Relaxed surfaces of CoNiGa2Ge (P3m1)

Miller indices refer to the conventional cell with roughly a = 4.0 Å, c = 4.8 Å. A slab's termination, or an adsorbate's site, needn't be the most stable one. Unless it was free, the lattice is the bulk crystal's, which may come from another functional.

A (10-10) slab (3 Co, 6 Ga, 3 Ge and 3 Ni atoms), relaxed in RPBE with the first 5 atoms held:
15
Lattice="4.1242 0 0 0 4.909 0 0 0 23.5444" pbc="T T F"
Ga 2.062 0.049 10.582
Co 0 0.71 11.772
Ga 0 3.157 11.772
Ge 2.062 1.738 12.963
Ni 2.062 4.194 12.963
Ga 0 0.465 7.01
Ga 2.062 3.143 8.078
Co 2.062 0.686 8.168
Ni 0 4.201 9.397
Ge 0 1.761 9.459
Ga 0 0.038 14.122
Co 2.062 0.694 15.343
Ga 2.062 3.147 15.468
Ni 0 4.122 16.376
Ge 0 1.647 16.452

A (10-10) slab with H added as an adsorbate (6 Co, 12 Ga, 6 Ge, 1 H and 6 Ni atoms), relaxed in RPBE with the first 20 atoms held:
31
Lattice="4.1242 4.909 0 -4.1242 4.909 0 0 0 23.5444" pbc="T T F"
Ga 0 0.465 5.76
Ga 0 5.374 5.76
Ga -2.062 3.143 6.828
Ga 2.062 3.143 6.828
Co -2.062 5.595 6.918
Co 2.062 5.595 6.918
Ni 0 4.201 8.147
Ni 0 9.11 8.147
Ge 0 1.761 8.209
Ge 0 6.67 8.209
Ga -2.062 4.958 9.332
Ga 2.062 4.958 9.332
Co 0 0.71 10.522
Ga 0 3.157 10.522
Co 0 5.619 10.522
Ga 0 8.066 10.522
Ni -2.062 4.194 11.713
Ni 2.062 4.194 11.713
Ge -2.062 6.647 11.713
Ge 2.062 6.647 11.713
Ga -0.003 0.059 12.884
Ga 0.005 4.974 12.883
Ga 2.075 3.117 14.076
Co -2.052 5.586 14.132
Co 2.067 5.557 14.216
Ga -2.026 3.126 14.264
Ni 0.024 9.029 15.131
Ge 0.043 1.668 15.239
Ni 0.071 4.174 15.16
Ge -0.072 6.607 15.25
H 1.623 4.726 15.575

A (10-10) slab with H added as an adsorbate (6 Co, 12 Ga, 6 Ge, 1 H and 6 Ni atoms), relaxed in RPBE with the first 20 atoms held:
31
Lattice="4.1242 4.909 0 -4.1242 4.909 0 0 0 23.5444" pbc="T T F"
Ge 0 1.647 5.843
Ge 0 6.556 5.843
Ni 0 4.122 5.918
Ni 0 9.031 5.918
Ga -2.062 3.147 6.826
Ga 2.062 3.147 6.826
Co -2.062 5.603 6.951
Co 2.062 5.603 6.951
Ga 0 0.038 8.172
Ga 0 4.947 8.172
Ni -2.062 4.194 9.332
Ni 2.062 4.194 9.332
Ge -2.062 6.647 9.332
Ge 2.062 6.647 9.332
Co 0 0.71 10.522
Ga 0 3.157 10.522
Co 0 5.619 10.522
Ga 0 8.066 10.522
Ga -2.062 4.958 11.713
Ga 2.062 4.958 11.713
Ge -0.042 1.736 12.844
Ge 0.042 6.645 12.844
Ni -0.012 4.19 12.912
Ni 0.012 9.099 12.912
Ga 2.062 3.134 14.054
Co 2.062 5.572 14.152
Ga -2.062 3.11 14.263
Co -2.062 5.572 14.274
Ga -0.043 0.299 15.297
Ga 0.043 5.208 15.297
H -2.062 6.57 15.447

A (10-10) slab with H added as an adsorbate (6 Co, 12 Ga, 6 Ge, 1 H and 6 Ni atoms), relaxed in RPBE with the first 20 atoms held:
31
Lattice="4.1242 4.909 0 -4.1242 4.909 0 0 0 23.5444" pbc="T T F"
Ga 0 0.465 5.76
Ga 0 5.374 5.76
Ga -2.062 3.143 6.828
Ga 2.062 3.143 6.828
Co -2.062 5.595 6.918
Co 2.062 5.595 6.918
Ni 0 4.201 8.147
Ni 0 9.11 8.147
Ge 0 1.761 8.209
Ge 0 6.67 8.209
Ga -2.062 4.958 9.332
Ga 2.062 4.958 9.332
Co 0 0.71 10.522
Ga 0 3.157 10.522
Co 0 5.619 10.522
Ga 0 8.066 10.522
Ni -2.062 4.194 11.713
Ni 2.062 4.194 11.713
Ge -2.062 6.647 11.713
Ge 2.062 6.647 11.713
Ga 0.001 0.06 12.888
Ga -0.001 4.969 12.888
Ga 2.062 3.109 14.04
Co -2.062 5.582 14.149
Co 2.062 5.579 14.207
Ga -2.062 3.146 14.309
Ge 0.053 1.693 15.245
Ni 0.083 4.154 15.157
Ge -0.053 6.602 15.245
Ni -0.083 9.063 15.157
H 2.062 4.64 15.527

A (10-10) slab with S added as an adsorbate (6 Co, 12 Ga, 6 Ge, 6 Ni and 1 S atoms), relaxed in RPBE with the first 20 atoms held:
31
Lattice="4.1242 4.909 0 -4.1242 4.909 0 0 0 23.5444" pbc="T T F"
Ga 0 0.465 5.76
Ga 0 5.374 5.76
Ga -2.062 3.143 6.828
Ga 2.062 3.143 6.828
Co -2.062 5.595 6.918
Co 2.062 5.595 6.918
Ni 0 4.201 8.147
Ni 0 9.11 8.147
Ge 0 1.761 8.209
Ge 0 6.67 8.209
Ga -2.062 4.958 9.332
Ga 2.062 4.958 9.332
Co 0 0.71 10.522
Ga 0 3.157 10.522
Co 0 5.619 10.522
Ga 0 8.066 10.522
Ni -2.062 4.194 11.713
Ni 2.062 4.194 11.713
Ge -2.062 6.647 11.713
Ge 2.062 6.647 11.713
Ga -0.003 0.062 12.908
Ga 0.003 4.971 12.909
Ga -2.062 3.126 13.97
Co -2.062 5.621 14.204
Co 2.062 5.574 14.191
Ga 2.062 3.148 14.317
Ge -0.12 1.7 15.241
Ni -0.103 4.148 15.245
Ge 0.121 6.609 15.242
Ni 0.103 9.057 15.245
S -2.062 4.616 16.234

A (10-10) slab with S added as an adsorbate (6 Co, 12 Ga, 6 Ge, 6 Ni and 1 S atoms), relaxed in RPBE with the first 20 atoms held:
31
Lattice="4.1242 4.909 0 -4.1242 4.909 0 0 0 23.5444" pbc="T T F"
Ge 0 1.647 5.843
Ge 0 6.556 5.843
Ni 0 4.122 5.918
Ni 0 9.031 5.918
Ga -2.062 3.147 6.826
Ga 2.062 3.147 6.826
Co -2.062 5.603 6.951
Co 2.062 5.603 6.951
Ga 0 0.038 8.172
Ga 0 4.947 8.172
Ni -2.062 4.194 9.332
Ni 2.062 4.194 9.332
Ge -2.062 6.647 9.332
Ge 2.062 6.647 9.332
Co 0 0.71 10.522
Ga 0 3.157 10.522
Co 0 5.619 10.522
Ga 0 8.066 10.522
Ga -2.062 4.958 11.713
Ga 2.062 4.958 11.713
Ge -0.025 1.742 12.783
Ni -0.029 4.181 12.888
Ge 0.01 6.66 12.862
Ni 0.02 9.101 12.992
Ga -2.028 3.193 14.147
Co 1.99 5.541 14.146
Co -2.048 5.647 14.078
Ga 2.078 3.141 14.212
Ga 0.123 0.627 15.307
Ga -0.079 5.188 15.283
S 2.448 6.761 16.131
